Relaxed crystal structures

Ni2Ru (Immm), relaxed in PBE:
{"group": "Immm", "cell": {"a": 2.576, "b": 7.653, "c": 3.626}, "sites": [["Ru", "2a", 0, 0, 0], ["Ni", "4g", 0, 0.3337, 0]]}

RuPd2 (P-3m1), relaxed in PBE:
{"group": "P-3m1", "cell": {"a": 2.761, "c": 13.465}, "sites": [["Ru", "2d", "1/3", "2/3", 0.0749], ["Pd", "2d", "2/3", "1/3", 0.2403], ["Pd", "2d", "1/3", "2/3", 0.4134]]}

RuPd2 (P-3m1), relaxed in PBE:
{"group": "P-3m1", "cell": {"a": 2.749, "c": 27.162}, "sites": [["Ru", "2d", "1/3", "2/3", 0.0393], ["Ru", "2d", "2/3", "1/3", 0.1162], ["Pd", "2d", "1/3", "2/3", 0.1985], ["Pd", "2d", "2/3", "1/3", 0.2848], ["Pd", "2d", "1/3", "2/3", 0.371], ["Pd", "2d", "2/3", "1/3", 0.457]]}
